Relaxed crystal structures

Bi2Sb2Te3 (R-3m), relaxed in r2SCAN+D4:
{"group": "R-3m", "cell": {"a": 4.378, "c": 42.915}, "sites": [["Te", "3a", 0, 0, 0], ["Sb", "6c", 0, 0, 0.1493], ["Bi", "6c", 0, 0, 0.2857], ["Te", "6c", 0, 0, 0.4212]]}

BiPtTe (P3m1), relaxed in r2SCAN+D4:
{"group": "P3m1", "cell": {"a": 4.108, "c": 5.331}, "sites": [["Pt", "1a", 0, 0, 0], ["Bi", "1b", "1/3", "2/3", 0.2697], ["Te", "1c", "2/3", "1/3", 0.7596]]}

BiPtTe (P21/m), relaxed in r2SCAN+D4:
{"group": "P2_1/m", "cell": {"a": 7.024, "b": 4.07, "c": 5.476, "beta": 90.59}, "sites": [["Pt", "2e", 0.2623, 0.25, -0.0049], ["Bi", "2e", 0.9143, 0.25, 0.749], ["Te", "2e", 0.5891, 0.25, 0.26]]}

BiRh2Te3 (P-3m1), relaxed in r2SCAN+D4:
{"group": "P-3m1", "cell": {"a": 7.823, "c": 5.555}, "sites": [["Rh", "1a", 0, 0, 0], ["Rh", "3e", 0.5, 0, 0], ["Bi", "2d", "1/3", "2/3", 0.721], ["Te", "6i", 0.1683, 0.8317, 0.2471]]}

BiRhTe (P3m1), relaxed in r2SCAN+D4:
{"group": "P3m1", "cell": {"a": 3.893, "c": 5.603}, "sites": [["Rh", "1a", 0, 0, 0], ["Bi", "1b", "1/3", "2/3", 0.286], ["Te", "1c", "2/3", "1/3", 0.7617]]}

BiAuTe (P3m1), relaxed in r2SCAN+D4:
{"group": "P3m1", "cell": {"a": 4.22, "c": 5.234}, "sites": [["Au", "1a", 0, 0, 0], ["Bi", "1b", "1/3", "2/3", 0.2931], ["Te", "1c", "2/3", "1/3", 0.7122]]}

BiCuTe (P3m1), relaxed in r2SCAN+D4:
{"group": "P3m1", "cell": {"a": 4.029, "c": 5.178}, "sites": [["Cu", "1a", 0, 0, 0], ["Bi", "1b", "1/3", "2/3", 0.2901], ["Te", "1c", "2/3", "1/3", 0.7554]]}

Bi2AuTe5 (R-3m), relaxed in r2SCAN+D4:
{"group": "R-3m", "cell": {"a": 4.292, "c": 46.285}, "sites": [["Te", "3a", 0, 0, 0], ["Au", "3b", 0, 0, 0.5], ["Te", "6c", 0, 0, 0.1364], ["Te", "6c", 0, 0, 0.2488], ["Bi", "6c", 0, 0, 0.3787]]}

Bi4AuTe3 (R-3m), relaxed in r2SCAN+D4:
{"group": "R-3m", "cell": {"a": 4.408, "c": 45.869}, "sites": [["Te", "3a", 0, 0, 0], ["Au", "3b", 0, 0, 0.5], ["Bi", "6c", 0, 0, 0.1387], ["Te", "6c", 0, 0, 0.2512], ["Bi", "6c", 0, 0, 0.3777]]}

AuBi4Te2 (R3m), relaxed in r2SCAN+D4:
{"group": "R3m", "cell": {"a": 4.381, "c": 39.147}, "sites": [["Au", "3a", 0, 0, 0], ["Bi", "3a", 0, 0, 0.1382], ["Te", "3a", 0, 0, 0.2936], ["Bi", "3a", 0, 0, 0.426], ["Bi", "3a", 0, 0, 0.5762], ["Bi", "3a", 0, 0, 0.7024], ["Te", "3a", 0, 0, 0.863]]}

Pt3AuBi5Te3 (P3m1), relaxed in r2SCAN+D4:
{"group": "P3m1", "cell": {"a": 8.274, "c": 5.391}, "sites": [["Au", "1a", 0, 0, 0], ["Pt", "3d", 0.5025, 0.4975, 0.0048], ["Bi", "1c", "2/3", "1/3", 0.2889], ["Bi", "3d", 0.1748, 0.8252, 0.2694], ["Bi", "1b", "1/3", "2/3", 0.7474], ["Te", "3d", 0.8264, 0.1736, 0.757]]}

AgBi4Te3 (R-3m), relaxed in r2SCAN+D4:
{"group": "R-3m", "cell": {"a": 4.448, "c": 45.167}, "sites": [["Te", "3a", 0, 0, 0], ["Ag", "3b", 0, 0, 0.5], ["Bi", "6c", 0, 0, 0.1393], ["Te", "6c", 0, 0, 0.2507], ["Bi", "6c", 0, 0, 0.3779]]}

Bi4PtTe3 (R-3m), relaxed in r2SCAN+D4:
{"group": "R-3m", "cell": {"a": 4.346, "c": 46.545}, "sites": [["Te", "3a", 0, 0, 0], ["Pt", "3b", 0, 0, 0.5], ["Bi", "6c", 0, 0, 0.1407], ["Te", "6c", 0, 0, 0.2509], ["Bi", "6c", 0, 0, 0.3779]]}

Bi4AuTe3 (R-3m), relaxed in r2SCAN+rVV10:
{"group": "R-3m", "cell": {"a": 4.399, "c": 45.687}, "sites": [["Te", "3a", 0, 0, 0], ["Au", "3b", 0, 0, 0.5], ["Bi", "6c", 0, 0, 0.1385], ["Te", "6c", 0, 0, 0.2508], ["Bi", "6c", 0, 0, 0.3778]]}

Bi4AuTe3 (R-3m), relaxed in r2SCAN+D4:
{"group": "R-3m", "cell": {"a": 4.389, "c": 93.381}, "sites": [["Bi", "6c", 0, 0, 0.0346], ["Te", "6c", 0, 0, 0.0972], ["Bi", "6c", 0, 0, 0.1532], ["Bi", "6c", 0, 0, 0.2082], ["Te", "6c", 0, 0, 0.2766], ["Te", "6c", 0, 0, 0.3496], ["Bi", "6c", 0, 0, 0.4118], ["Au", "6c", 0, 0, 0.4721]]}

Bi4AuTe3 (R-3m), relaxed in r2SCAN+D4:
{"group": "R-3m", "cell": {"a": 4.367, "c": 95.453}, "sites": [["Te", "6c", 0, 0, 0.0376], ["Bi", "6c", 0, 0, 0.0991], ["Au", "6c", 0, 0, 0.1583], ["Bi", "6c", 0, 0, 0.1885], ["Te", "6c", 0, 0, 0.256], ["Bi", "6c", 0, 0, 0.3245], ["Bi", "6c", 0, 0, 0.3892], ["Te", "6c", 0, 0, 0.4508]]}
